Relaxed crystal structures

NaBeAs (P63/mmc), relaxed in PBE:
{"group": "P6_3/mmc", "cell": {"a": 3.829, "c": 9.012}, "sites": [["Na", "2a", 0, 0, 0], ["Be", "2c", "1/3", "2/3", 0.25], ["As", "2d", "1/3", "2/3", 0.75]]}

NaSnAs (P63mc), relaxed in PBE:
{"group": "P6_3mc", "cell": {"a": 4.041, "c": 12.309}, "sites": [["Na", "2a", 0, 0, 0], ["As", "2b", "1/3", "2/3", 0.1618], ["Sn", "2b", "2/3", "1/3", 0.2761]]}

Na2PtAs2 (Cmcm), relaxed in PBE:
{"group": "Cmcm", "cell": {"a": 5.924, "b": 13.734, "c": 5.669}, "sites": [["Na", "4c", 0, 0.4305, 0.25], ["Na", "4c", 0, 0.803, 0.25], ["Pt", "4a", 0, 0, 0], ["As", "8g", 0.2134, 0.1229, 0.25]]}

NaSrPtAs (Pnma), relaxed in PBE:
{"group": "Pbnm", "cell": {"a": 8.99, "b": 7.275, "c": 5.743}, "sites": [["Sr", "4c", 0.1731, 0.6541, 0.25], ["Na", "4c", 0.8109, 0.6547, 0.25], ["Pt", "4a", 0, 0, 0], ["As", "4c", -0.0044, 0.2846, 0.25]]}

Na2TiAs2 (Ibam), relaxed in PBE:
{"group": "Ibam", "cell": {"a": 6.813, "b": 12.029, "c": 6.371}, "sites": [["Na", "8j", 0.1486, 0.3501, 0], ["Ti", "4a", 0, 0, 0.25], ["As", "8j", 0.2106, 0.1025, 0]]}

NaBaAs (P-62m), relaxed in PBE:
{"group": "P-62m", "cell": {"a": 8.155, "c": 4.799}, "sites": [["Na", "3f", 0.2418, 0, 0], ["Ba", "3g", 0.5867, 0, 0.5], ["As", "2c", "1/3", "2/3", 0], ["As", "1b", 0, 0, 0.5]]}
